Relaxed structures from a DFT study of these cases:
- an O vacancy with added H near the interface of amorphous Al2O3 on amorphous InGaZnO4
- an O vacancy near the interface of amorphous Al2O3 on amorphous InGaZnO4

They can include metastable forms and reference structures, such as a clean host or a free molecule. Learned potentials proposed many of the starting structures, and made any amorphous part.

A periodic cell (Al52Ga20HIn20O157Zn20, charge +1), relaxed in r2SCAN:
270
Lattice="11 0 0 0 11 0 0 0 25.6374" pbc="T T T"
O 7.616 9.497 0.248
Ga 8.301 3.75 0.341
O 0.301 9.932 0.268
In 2.59 3.959 0.513
O 5.717 7.181 0.63
Zn 6.949 0.26 0.679
Zn 3.591 0.533 0.689
Ga 5.718 5.307 1.103
O 8.989 5.329 1.089
In 3.599 7.516 1.097
O 1.414 7.726 1.14
In 9.444 9.099 1.11
O 5.916 3.24 1.196
In 10.971 6.151 1.17
O 3.863 5.391 1.333
O 3.124 2.208 1.621
O 9.086 2.657 1.631
O 3.385 9.789 1.577
Zn 10.986 2.896 1.67
O 0.432 0.981 1.778
Zn 1.512 9.645 1.858
O 0.945 4.475 2.172
O 5.804 0.288 2.299
Ga 5.838 2.098 2.58
O 9.683 7.521 2.558
O 8.848 10.568 2.56
O 6.431 5.564 2.883
Zn 8.482 5.787 2.959
O 4.372 7.702 3.095
Ga 10.426 0.299 3.15
Ga 2.889 2.012 3.414
Zn 8.867 2.832 3.543
O 0.448 9.707 3.506
In 4.375 9.885 3.451
O 1.119 6.715 3.702
O 7.177 2.029 3.855
O 4.631 2.678 3.885
Zn 5.035 4.686 3.998
Ga 1.379 4.867 3.953
Ga 10.79 7.958 3.988
O 2.97 0.337 4.103
O 1.672 2.99 4.328
O 9.343 4.526 4.262
Zn 2.938 7.118 4.274
In 6.095 7.327 4.325
In 7.507 10.913 4.272
O 6.122 9.395 4.445
O 10.108 1.442 4.545
O 3.24 5.181 4.558
Zn 1.686 10.172 4.996
O 7.976 6.901 5.061
O 3.046 8.829 5.133
Ga 5.733 2.375 5.504
Zn 0.097 2.902 5.59
O 6.193 4.185 5.553
O 8.852 10.095 5.675
O 10.718 8.089 5.788
O 0.84 4.853 5.85
O 6.617 0.875 6.014
In 8.279 4.969 5.976
O 5.111 6.793 6.146
In 2.784 3.989 6.318
O 4.12 2.269 6.543
Zn 0.314 6.465 6.716
In 8.734 8.223 6.676
O 0.931 10.689 6.7
In 9.877 0.513 6.772
In 3.925 8.264 6.943
O 9.68 2.639 7.028
Zn 2.724 0.862 7.078
O 1.475 2.48 7.104
Zn 5.627 5.344 7.398
O 9.446 6.23 7.393
O 4.178 10.361 7.374
O 1.808 7.577 7.578
O 7.409 4.441 7.825
O 7.017 8.78 7.831
Ga 0.83 9.172 7.785
In 6.361 10.804 7.751
O 3.95 4.466 8.002
O 8.393 0.391 8.334
In 8.031 2.547 8.499
Ga 4.348 2.676 8.48
O 10.129 8.888 8.468
O 6.014 1.865 8.609
In 0.229 3.042 8.694
Zn 8.57 5.491 9.018
O 10.893 0.995 9.136
O 3.266 1.166 9.107
O 4.185 8.258 9.063
O 5.88 6.028 9.345
O 1.9 9.704 9.286
Ga 3.812 10.153 9.261
O 9.47 3.799 9.62
Zn 2.242 7.555 9.552
In 6.283 8.067 9.633
O 5.595 10.401 9.942
Zn 1.531 0.508 9.957
O 1.664 3.804 9.984
Ga 9.967 7.888 10.041
O 8.302 7.017 10.228
In 9.361 0.155 10.279
O 4.536 3.335 10.361
Ga 4.651 5.204 10.397
O 0.471 6.909 10.37
Zn 5.968 1.484 10.552
O 7.91 1.694 10.623
O 3.152 6.355 10.811
Ga 2.861 2.865 11.121
O 9.657 9.321 11.23
In 1.244 5.275 11.527
O 2.097 1.28 11.617
In 9.189 2.964 11.638
O 3.354 9.333 11.578
Zn 7.472 6.251 11.94
O 5.865 8.386 11.932
Ga 4.186 7.447 11.993
Zn 5.079 10.286 12.013
O 10.175 1.01 12.128
O 5.349 5.862 12.109
O 5.214 1.186 12.278
O 10.909 3.779 12.265
O 8.02 4.499 12.407
O 2.855 4.09 12.471
Ga 0.814 1.23 12.936
Ga 9.721 8.911 13.021
Ga 2.158 9.195 12.96
O 8.247 7.727 13.235
O 0.507 8.273 13.261
Zn 4.368 4.642 13.424
O 3.227 7.707 13.556
O 0.874 5.569 13.652
Ga 6.63 8.431 13.729
Ga 6.013 1.841 13.757
O 1.547 10.704 13.838
O 7.859 2.105 14.014
Al 0.086 4.025 14.019
O 6.075 10.154 14.011
O 5.883 3.661 14.059
Al 7.733 4.025 14.072
O 0.85 2.428 14.302
Al 0.743 7.02 14.526
O 9.526 9.912 14.552
O 9.458 4.034 14.838
O 7.367 5.59 14.985
O 4.091 5.766 15.233
O 5.725 7.661 15.256
O 3.485 9.586 15.259
In 8.867 0.784 15.394
O 5.133 1.323 15.373
Al 3.679 7.633 15.35
Al 5.027 10.533 15.371
O 10.252 7.189 15.451
Al 1.946 10.472 15.581
O 2.001 6.939 15.729
O 3.037 3.442 15.769
Al 5.767 5.758 15.807
Al 8.688 6.429 15.866
Al 1.389 2.532 16.047
O 0.701 4.328 16.023
Al 2.458 5.136 16.018
Al 9.907 8.899 15.993
O 2.22 1.005 16.308
O 8.259 8.171 16.339
O 0.551 9.605 16.335
Al 4.527 2.754 16.386
H 7.181 2.61 16.506
O 10.538 2.006 16.564
Al 10.019 3.777 16.607
O 5.692 4.132 16.719
O 5.573 9.763 16.855
Al 6.595 8.258 16.951
O 8.859 5.131 17.117
O 7.684 2.738 17.326
O 3.958 7.695 17.301
O 6.591 6.381 17.405
Al 7.176 4.521 17.652
O 2.539 5.26 17.804
O 2.778 10.204 17.79
Al 7.867 1.012 17.882
O 4.288 1.959 17.935
Al 4.225 9.313 17.935
O 1.554 2.65 18.054
Al 1.028 9.611 18.097
Al 2.62 1.077 18.181
Al 2.76 6.899 18.363
O 10.238 3.563 18.474
Al 10.87 1.857 18.598
O 1.399 7.967 18.573
O 10.228 9.129 18.576
O 6.444 0.457 18.68
Al 1.23 4.35 18.677
O 6.802 8.524 18.726
O 0.865 0.263 18.798
O 9.31 0.864 18.835
O 0.133 5.757 18.862
Al 7.234 6.831 19.2
Al 9.473 5.06 19.268
O 8.974 6.845 19.336
Al 10.727 7.456 19.287
O 7.495 4.769 19.356
Al 5.105 1.523 19.5
O 4.582 9.332 19.693
Al 9.51 10.316 19.696
O 3.339 0.915 19.92
Al 6.392 9.953 19.867
O 3.484 6.75 19.972
O 0.466 1.975 20.421
O 6.015 2.811 20.449
O 1.911 4.281 20.366
O 5.972 6.406 20.374
O 8.018 10.187 20.541
Al 0.99 0.256 20.717
Al 6.166 4.635 20.826
Al 4.866 7.765 20.809
O 2.062 9.789 20.84
O 5.573 0.368 20.91
O 9.807 4.728 20.976
O 0.137 7.484 21.013
Al 3.756 10.481 20.988
Al 2.978 5.502 21.107
O 10.476 10.408 21.108
Al 1.316 3.021 21.497
O 6.246 8.784 21.481
O 4.405 4.582 21.644
Al 6.622 1.674 21.84
Al 1.677 8.213 21.797
Al 0.088 5.806 21.866
O 3.627 8.307 22.029
O 1.857 6.319 22.194
Al 7.627 9.633 22.18
O 8.29 2.357 22.26
O 7.214 4.877 22.316
Al 8.894 4.214 22.424
O 1.026 0.536 22.527
O 2.719 2.49 22.513
O 0.475 4.01 22.661
O 3.875 10.956 22.783
Al 4.169 3.392 22.941
Al 10.642 10.286 22.9
O 7.005 0.119 23.022
O 9.099 9.101 23.014
O 5.638 2.428 23.133
O 9.803 5.968 23.115
Al 2.487 0.893 23.334
O 0.799 8.904 23.294
O 5.05 6.475 23.527
Al 6.596 5.787 23.724
Al 4.167 7.939 23.658
Al 9.299 7.488 23.797
Al 5.366 10.853 23.756
Al 8.74 1.748 23.887
O 10.032 0.554 24.201
O 9.34 3.559 24.212
O 7.596 7.194 24.204
O 5.39 9.148 24.267
Al 0.124 3.947 24.358
O 4.088 3.505 24.702
O 2.85 8.056 24.778
O 2.166 0.548 24.986
Al 5.743 2.676 25.035
Al 1.07 8.418 25.036
O 6.702 4.62 25.095
O 5.218 0.844 25.225
O 7.529 1.969 25.185
O 1.024 5.169 25.219
Al 6.59 8.25 25.228
O 10.292 7.689 25.252
O 0.601 2.59 25.372
Al 0.47 0.76 25.546

A periodic cell (Al52Ga20HIn20O157Zn20, charge +1), relaxed in r2SCAN:
270
Lattice="11 0 0 0 11 0 0 0 25.6374" pbc="T T T"
Ga 8.293 3.776 0.348
O 7.622 9.534 0.255
O 0.321 9.965 0.257
In 2.595 3.973 0.508
O 5.709 7.202 0.593
Zn 6.951 0.301 0.657
Zn 3.656 0.544 0.702
Ga 5.72 5.331 1.102
O 8.985 5.349 1.099
In 3.6 7.535 1.082
O 1.422 7.745 1.133
In 9.453 9.127 1.117
O 5.965 3.273 1.189
In 10.973 6.172 1.186
O 3.866 5.411 1.324
O 3.156 2.232 1.614
O 9.09 2.667 1.618
O 3.394 9.785 1.555
Zn 10.983 2.914 1.66
O 0.461 1.006 1.774
Zn 1.525 9.668 1.854
O 5.717 0.329 2.203
O 0.948 4.481 2.171
Ga 5.83 2.116 2.567
O 9.69 7.54 2.563
O 8.871 10.585 2.571
O 6.426 5.585 2.885
Zn 8.481 5.803 2.973
Ga 10.453 0.322 3.147
O 4.383 7.712 3.086
Ga 2.894 2.017 3.402
In 4.4 9.896 3.422
Zn 8.855 2.829 3.532
O 0.464 9.72 3.505
O 1.121 6.716 3.689
O 7.173 1.994 3.832
O 4.635 2.686 3.884
Zn 5.038 4.697 4.014
Ga 1.379 4.863 3.953
Ga 10.805 7.97 3.991
O 2.982 0.332 4.068
O 1.677 2.98 4.331
O 9.32 4.52 4.26
Zn 2.944 7.12 4.255
In 6.102 7.344 4.325
In 7.569 10.925 4.319
O 6.169 9.415 4.377
O 10.096 1.453 4.537
O 3.235 5.182 4.562
Zn 1.716 10.175 4.989
O 7.979 6.899 5.065
O 3.064 8.822 5.132
Ga 5.713 2.358 5.51
Zn 0.082 2.883 5.598
O 6.189 4.164 5.556
O 8.886 10.095 5.72
O 0.822 4.832 5.833
O 10.728 8.075 5.792
O 6.615 0.87 6.026
In 8.267 4.957 5.981
O 5.125 6.78 6.14
In 2.766 3.963 6.311
O 4.098 2.242 6.539
Zn 0.303 6.436 6.712
In 8.736 8.207 6.688
O 0.952 10.667 6.699
In 9.903 0.493 6.855
In 3.92 8.232 6.946
Zn 2.706 0.84 7.089
O 1.45 2.47 7.118
O 9.668 2.616 7.055
Zn 5.617 5.318 7.402
O 9.442 6.206 7.397
O 4.178 10.329 7.375
O 1.81 7.532 7.571
O 7.404 4.419 7.83
O 7.005 8.763 7.832
Ga 0.834 9.129 7.759
In 6.342 10.79 7.763
O 3.932 4.441 7.993
O 8.366 0.364 8.36
O 10.13 8.856 8.442
In 8.009 2.527 8.525
Ga 4.317 2.652 8.489
O 5.987 1.851 8.617
In 0.206 3.018 8.723
Zn 8.576 5.449 9.028
O 10.868 0.952 9.126
O 3.24 1.131 9.094
O 4.173 8.224 9.067
O 5.851 5.994 9.341
O 1.885 9.664 9.274
Ga 3.793 10.117 9.258
Zn 2.216 7.5 9.551
In 6.272 8.031 9.629
O 9.451 3.764 9.668
Zn 1.514 0.467 9.951
O 1.642 3.781 10.009
Ga 9.952 7.846 10.009
O 5.566 10.388 9.951
O 8.281 6.987 10.21
In 9.331 0.129 10.299
O 4.494 3.314 10.369
Ga 4.619 5.181 10.395
O 0.436 6.842 10.352
Zn 5.935 1.453 10.562
O 7.874 1.671 10.626
O 3.118 6.314 10.817
Ga 2.837 2.85 11.163
O 9.654 9.273 11.195
O 2.056 1.26 11.604
In 1.164 5.207 11.555
O 3.321 9.295 11.576
In 9.128 2.907 11.717
Zn 7.457 6.227 11.938
O 5.838 8.356 11.906
Ga 4.161 7.418 11.975
Zn 5.034 10.267 12.005
O 5.327 5.828 12.105
O 10.118 0.923 12.162
O 5.117 1.185 12.272
O 10.93 3.587 12.323
O 2.819 4.072 12.522
O 8.036 4.512 12.457
Ga 0.771 1.233 12.922
Ga 9.709 8.846 12.978
Ga 2.133 9.146 12.966
O 8.209 7.702 13.205
O 0.493 8.221 13.264
Zn 4.349 4.647 13.446
O 0.687 5.533 13.613
O 3.229 7.664 13.552
Ga 5.932 1.861 13.736
Ga 6.593 8.399 13.706
O 7.8 2.07 13.768
O 1.52 10.675 13.806
O 6.013 10.121 13.978
O 5.863 3.667 14.127
Al 0.062 3.936 14.102
Al 7.723 3.992 14.111
O 0.842 2.331 14.363
Al 0.684 6.958 14.535
O 9.501 9.878 14.474
O 9.414 3.849 14.878
O 7.393 5.552 15.045
In 8.766 0.778 15.159
O 4.104 5.718 15.276
Al 3.658 7.571 15.344
O 5.701 7.658 15.251
O 3.417 9.544 15.266
Al 4.936 10.504 15.311
O 5.105 1.281 15.365
O 10.212 7.198 15.468
Al 1.884 10.471 15.542
O 1.983 6.859 15.691
O 3.072 3.383 15.848
Al 5.778 5.657 15.86
Al 9.88 8.922 15.939
O 0.7 4.272 15.989
Al 2.447 5.067 16.05
Al 8.659 6.453 15.965
Al 1.385 2.491 16.109
O 2.241 0.956 16.337
O 8.232 8.225 16.342
O 0.514 9.616 16.34
Al 4.572 2.69 16.449
O 10.63 1.954 16.694
Al 9.85 3.613 16.684
O 5.71 4.062 16.822
O 5.513 9.785 16.837
Al 6.55 8.224 16.913
O 8.087 2.849 17.249
O 8.934 5.183 17.187
O 3.933 7.667 17.297
O 6.609 6.382 17.368
Al 7.274 4.359 17.641
H 6.289 10.861 17.613
Al 8.164 1.184 17.7
O 2.51 5.248 17.825
Al 4.188 9.266 17.95
O 2.767 10.178 17.859
O 4.338 1.823 18.007
O 1.642 2.636 18.113
Al 1.004 9.619 18.108
Al 2.602 1.018 18.205
O 6.788 0.271 18.364
Al 2.722 6.886 18.372
O 10.368 3.612 18.534
Al 10.94 1.879 18.632
O 1.38 7.972 18.565
O 10.241 9.17 18.622
Al 1.19 4.347 18.697
O 6.714 8.496 18.692
O 0.886 0.272 18.832
O 9.379 0.923 18.893
O 0.164 5.808 18.952
Al 7.219 6.796 19.136
Al 9.491 5.105 19.244
O 7.489 4.788 19.345
O 8.955 6.883 19.309
Al 10.701 7.496 19.303
Al 4.877 1.674 19.699
O 4.585 9.374 19.697
Al 9.533 10.368 19.711
Al 6.435 9.933 19.845
O 3.487 6.792 19.979
O 3.261 0.878 20.059
O 1.935 4.299 20.376
O 5.981 6.442 20.362
O 0.492 2.002 20.464
O 5.931 2.918 20.459
O 8.051 10.11 20.511
Al 0.996 0.291 20.74
O 5.78 0.486 20.689
Al 6.165 4.704 20.824
Al 4.888 7.781 20.815
O 1.945 9.73 20.805
O 9.782 4.772 20.976
O 0.053 7.527 21.044
Al 3.625 10.298 21.025
Al 2.968 5.541 21.105
O 10.448 10.509 21.155
Al 1.34 3.062 21.515
O 6.228 8.841 21.485
O 4.395 4.649 21.667
Al 6.671 1.729 21.798
Al 0.057 5.835 21.847
Al 1.584 8.218 21.799
O 3.631 8.447 21.994
O 8.31 2.416 22.247
O 1.84 6.381 22.166
Al 7.649 9.651 22.165
O 7.204 4.925 22.318
Al 8.885 4.275 22.428
O 1.099 0.512 22.546
O 2.74 2.535 22.53
O 3.945 0.011 22.702
O 0.492 4.065 22.66
Al 4.19 3.442 22.943
Al 10.649 10.326 22.921
O 7.015 0.16 22.954
O 9.099 9.14 23.041
O 5.654 2.46 23.098
O 9.795 5.994 23.127
Al 2.552 0.928 23.329
O 0.776 8.916 23.306
O 5.06 6.579 23.432
Al 4.169 8.03 23.634
Al 6.579 5.846 23.714
Al 5.404 10.907 23.72
Al 9.302 7.521 23.807
Al 8.776 1.808 23.875
O 10.063 0.609 24.193
O 9.355 3.598 24.214
O 7.594 7.237 24.203
O 5.399 9.212 24.266
Al 0.137 3.991 24.357
O 4.117 3.555 24.699
O 2.852 8.09 24.755
O 2.225 0.58 24.983
Al 5.767 2.721 25.012
Al 1.07 8.438 25.041
O 6.691 4.662 25.072
O 5.233 0.897 25.177
O 7.545 2.004 25.157
O 1.032 5.208 25.227
Al 6.592 8.297 25.225
O 10.288 7.715 25.269
O 0.637 2.626 25.362
Al 0.521 0.792 25.538

A periodic cell (Al52Ga20HIn20O157Zn20, charge +3), relaxed in HSE06:
270
Lattice="11 0 0 0 11 0 0 0 25.6374" pbc="T T T"
O 7.605 9.493 0.226
O 0.296 9.931 0.206
Ga 8.322 3.777 0.302
In 2.619 3.971 0.492
O 5.687 7.202 0.575
Zn 6.974 0.262 0.685
Zn 3.596 0.562 0.676
In 9.437 9.099 1.045
Ga 5.714 5.33 1.06
O 9.005 5.352 1.055
In 3.599 7.54 1.06
O 1.425 7.731 1.115
O 5.919 3.257 1.17
In 10.984 6.152 1.152
O 3.864 5.411 1.312
O 3.118 2.23 1.638
O 9.122 2.701 1.595
Zn 0.027 2.912 1.601
O 3.363 9.837 1.599
O 0.44 0.981 1.711
Zn 1.482 9.67 1.808
O 0.955 4.497 2.181
O 5.842 0.322 2.341
O 9.673 7.563 2.518
O 8.813 10.613 2.456
Ga 5.826 2.148 2.568
O 6.401 5.62 2.848
Zn 8.455 5.845 2.892
Ga 10.383 0.333 3.048
O 4.318 7.731 3.079
Ga 2.869 2.045 3.429
Zn 8.864 2.905 3.488
O 0.415 9.757 3.47
In 4.287 9.913 3.477
O 1.061 6.737 3.724
O 7.179 2.106 3.823
O 4.617 2.716 3.882
Zn 4.993 4.733 3.94
Ga 1.383 4.896 3.964
Ga 10.752 8.014 3.952
In 7.377 10.95 4.108
O 2.949 0.395 4.183
O 9.309 4.597 4.234
Zn 2.876 7.162 4.235
In 6.025 7.376 4.305
O 1.68 3.038 4.363
O 10.142 1.494 4.458
O 6.022 9.436 4.457
O 3.232 5.233 4.605
O 7.909 6.985 5.007
Zn 1.614 10.209 4.996
O 2.974 8.855 5.137
Ga 5.711 2.466 5.484
O 6.151 4.272 5.523
O 8.736 10.105 5.483
Zn 0.154 2.986 5.635
O 10.665 8.189 5.757
O 6.576 0.948 5.939
O 0.874 4.918 5.889
In 8.22 5.074 5.89
O 5.118 6.863 6.182
In 9.786 0.573 6.418
In 2.813 4.093 6.399
O 4.159 2.398 6.633
In 8.667 8.291 6.579
Zn 0.279 6.555 6.665
O 0.837 10.774 6.707
In 3.856 8.286 6.926
O 9.766 2.62 7.023
Zn 2.751 0.938 7.062
O 1.535 2.572 7.183
O 9.392 6.34 7.299
O 4.204 10.383 7.33
Zn 5.652 5.384 7.38
O 1.734 7.665 7.592
In 6.33 10.843 7.621
O 7.423 4.478 7.751
Ga 0.785 9.266 7.804
O 7.072 8.888 7.862
O 8.398 0.477 8.07
O 4.001 4.549 8.141
In 8.057 2.587 8.399
Ga 4.359 2.652 8.594
O 10.094 9.042 8.557
O 6.062 1.875 8.696
In 0.238 3.042 8.739
Zn 8.591 5.58 8.914
O 4.204 8.276 9.013
O 3.277 1.104 9.079
Ga 3.853 10.168 9.211
O 1.925 9.729 9.287
O 9.423 3.868 9.539
O 5.928 6.031 9.492
O 10.902 1.176 9.584
Zn 2.171 7.635 9.586
In 6.284 8.131 9.63
In 9.331 10.919 9.83
Zn 1.596 0.492 10.024
O 5.605 10.356 10.005
O 1.551 3.903 10.088
Ga 4.4 5.199 10.148
Ga 9.929 7.915 10.112
O 8.286 7.053 10.177
O 4.328 3.34 10.399
O 0.409 6.928 10.407
Zn 6.171 1.336 10.595
O 8.135 1.539 10.581
O 3.058 6.39 10.764
O 9.754 9.432 11.179
Ga 2.708 2.973 11.264
In 9.135 3.079 11.494
Zn 7.011 5.938 11.492
In 1.104 5.343 11.627
O 2.07 1.309 11.688
O 3.424 9.217 11.667
O 6.062 8.063 11.937
O 5.127 5.63 12.001
Ga 4.25 7.339 11.982
Zn 4.956 10.361 12.057
O 5.255 1.283 12.249
O 10.882 3.508 12.337
O 7.991 4.54 12.368
O 2.631 4.141 12.673
Ga 9.978 9.41 13.019
Ga 1.049 1.054 13.154
Ga 2.322 9.046 13.153
O 10.323 0.25 13.284
Zn 4.313 4.592 13.456
O 0.548 8.417 13.482
O 0.396 5.665 13.628
O 3.325 7.509 13.558
Ga 6.741 8.513 13.704
Ga 6.005 1.835 13.801
O 7.85 2.076 13.822
O 8.53 8.649 13.75
O 5.855 10.136 13.841
O 1.952 10.671 13.948
Al 7.766 3.996 14.047
Al 0.117 3.958 14.078
O 5.904 3.686 14.155
O 0.891 2.339 14.397
Al 0.548 7.041 14.701
In 9.478 1.286 14.912
O 9.484 3.662 14.85
O 7.512 5.536 15.005
O 5.755 7.703 15.168
O 4.205 5.643 15.347
Al 3.769 7.468 15.34
O 3.481 9.375 15.314
Al 4.944 10.425 15.291
O 5.125 1.215 15.369
O 2.026 6.774 15.636
Al 2.032 10.364 15.726
Al 5.893 5.407 15.835
O 10.205 7.29 15.808
O 3.124 3.353 15.889
O 0.735 4.242 15.985
Al 1.482 2.478 16.14
Al 2.507 5.048 16.071
Al 8.621 6.469 16.128
O 0.524 9.637 16.347
O 8.91 10.757 16.283
O 2.333 0.943 16.368
Al 4.587 2.563 16.487
O 8.146 8.173 16.512
Al 9.715 9.068 16.524
O 10.697 1.9 16.614
Al 9.959 3.581 16.679
O 5.817 3.855 16.83
O 5.511 9.751 16.829
Al 6.441 8.118 16.878
O 8.179 2.506 17.081
O 8.892 4.987 17.159
O 6.595 6.293 17.287
O 3.971 7.601 17.313
Al 8.327 0.836 17.595
H 6.363 10.691 17.602
Al 7.377 3.97 17.653
O 2.513 5.204 17.843
O 2.77 10.091 17.771
Al 4.222 9.206 17.951
O 4.351 1.731 18.052
O 1.64 2.575 18.119
Al 1.034 9.551 18.095
Al 2.624 0.954 18.233
O 6.9 0.087 18.333
Al 2.74 6.842 18.373
O 10.367 3.502 18.515
O 1.348 7.896 18.547
O 10.167 9.095 18.468
Al 10.964 1.801 18.69
Al 1.208 4.288 18.705
O 6.573 8.358 18.692
O 0.921 0.19 18.83
O 9.441 0.832 18.914
O 0.13 5.699 18.916
Al 7.162 6.661 19.034
Al 9.455 4.996 19.226
O 8.917 6.773 19.188
Al 10.67 7.374 19.235
O 7.502 4.604 19.298
Al 4.865 1.585 19.744
O 4.561 9.34 19.694
Al 9.541 10.277 19.709
Al 6.449 9.841 19.817
O 3.492 6.735 19.976
O 3.25 0.78 20.077
O 5.986 6.32 20.321
O 1.942 4.242 20.372
O 0.522 1.925 20.471
O 5.886 2.847 20.497
O 8.073 9.958 20.488
Al 1.028 0.21 20.738
O 5.839 0.418 20.655
Al 6.142 4.615 20.835
Al 4.918 7.704 20.774
O 1.939 9.634 20.771
O 9.757 4.709 20.956
O 0.005 7.458 20.973
Al 2.966 5.492 21.107
Al 3.618 10.174 21.054
O 10.483 10.401 21.12
Al 1.349 3.011 21.512
O 6.226 8.762 21.462
O 4.379 4.596 21.692
Al 6.673 1.658 21.797
Al 0.03 5.775 21.809
Al 1.534 8.147 21.756
O 3.646 8.394 21.964
O 1.803 6.34 22.12
O 8.296 2.371 22.241
Al 7.633 9.578 22.154
O 7.184 4.862 22.318
Al 8.867 4.225 22.417
O 1.103 0.419 22.532
O 2.733 2.473 22.528
O 0.487 4.025 22.63
O 3.951 10.958 22.697
O 7.021 0.102 22.938
Al 4.19 3.368 22.944
Al 10.637 10.258 22.901
O 9.094 9.093 23.028
O 5.634 2.352 23.113
O 9.784 5.944 23.098
Al 2.549 0.864 23.305
O 0.754 8.836 23.27
O 5.059 6.552 23.434
Al 4.173 8.009 23.608
Al 6.574 5.812 23.698
Al 5.412 10.894 23.725
Al 9.304 7.472 23.784
Al 8.765 1.769 23.864
O 10.055 0.572 24.153
O 9.355 3.564 24.192
O 7.593 7.201 24.179
O 5.401 9.189 24.235
Al 0.141 3.96 24.326
O 4.122 3.501 24.695
O 2.86 8.087 24.744
O 2.205 0.544 24.955
Al 5.767 2.665 25.023
Al 1.069 8.402 25.01
O 6.7 4.651 25.077
O 5.245 0.838 25.228
O 7.548 1.982 25.157
O 1.042 5.157 25.218
O 10.296 7.67 25.24
Al 6.581 8.264 25.184
O 0.631 2.592 25.317
Al 0.495 0.765 25.482
